Relaxed point defects in TaPd5Au2 (I4/mmm)

Each is one defect in a periodic cell, named by the atoms that it adds and removes. Nearby atoms may have rearranged, and its site needn't be the most stable one. Unless it was free, the lattice is the bulk crystal's, which may come from another functional.

One interstitial Li atom (Au18LiPd45Ta9), relaxed in r2SCAN with the lattice free:
73
Lattice="-6.001 -6.001 7.9708 6.001 -6.001 7.9708 -24.0041 0 15.9416" pbc="T T T"
Au -2.257 -2.015 3.897
Li -0.011 -2.015 3.973
Pd -2.004 -4.002 6.073
Pd 1.982 -4.002 6.073
Pd -4.036 -2.015 6.106
Pd -0.011 -4.062 7.965
Pd -4 -4.027 7.958
Ta -6.012 -2.015 7.958
Pd -7.998 -6.024 9.843
Pd -4.025 -6.024 9.843
Pd -0.011 -6.023 9.836
Pd -10.018 -4.015 9.816
Pd -6.012 -3.991 9.81
Pd -12.013 -2.015 9.784
Au -3.766 -8.016 11.868
Au -0.011 -8.016 11.878
Au -12.013 -3.981 11.856
Au -8.071 -3.964 11.858
Au -10.064 -5.957 12.029
Au -1.959 -5.957 12.029
Au -6.012 -5.77 12.019
Au -13.978 -2.015 12.031
Pd -8.005 -6.03 14.044
Pd -4.019 -6.03 14.044
Pd -0.011 -10.022 14.075
Pd -1.986 -8.016 14.077
Pd -12.013 -6.011 14.075
Pd -14.012 -4.01 14.071
Pd -10.013 -4.01 14.071
Pd -16.02 -2.015 14.051
Pd -6.012 -8.016 14.207
Ta -0.011 -11.987 15.926
Pd -2.022 -10.028 15.929
Ta -8.042 -8.016 15.931
Ta -3.981 -8.016 15.931
Pd -18.014 -5.97 15.936
Pd -14.024 -6.005 15.929
Pd -10.001 -6.005 15.929
Ta -16.012 -4.017 15.929
Ta -12.013 -4.046 15.927
Pd -18.014 -2.015 15.929
Pd -24.015 -2.015 17.65
Pd -8.007 -10.016 17.787
Pd -14.019 -8.016 17.782
Pd -10.007 -8.016 17.782
Pd -20.009 -6.017 17.787
Pd -16.019 -6.017 17.787
Pd -12.013 -6.041 17.78
Pd -22.028 -4.008 17.813
Pd -18.014 -4.009 17.807
Au -9.953 -9.965 19.829
Au -21.955 -6.068 19.829
Au -18.014 -6.051 19.827
Au -14.072 -6.068 19.829
Au -16.048 -8.016 20.001
Au -12.013 -8.016 19.98
Au -24.015 -4.261 19.99
Au -19.962 -4.075 20
Pd -14.006 -8.016 22.021
Pd -20.013 -6.021 22.042
Pd -16.014 -6.021 22.042
Pd -12.013 -9.986 22.058
Pd -18.014 -8.016 22.073
Pd -24.015 -6.047 22.058
Ta -14.014 -10.018 23.9
Pd -20.06 -8.016 23.893
Pd -15.967 -8.016 23.893
Ta -26.016 -6.015 23.9
Ta -22.013 -6.015 23.9
Pd -25.984 -8.016 25.741
Pd -22.045 -8.016 25.741
Pd -20 -10.009 25.784
Au -22.066 -10.076 27.97
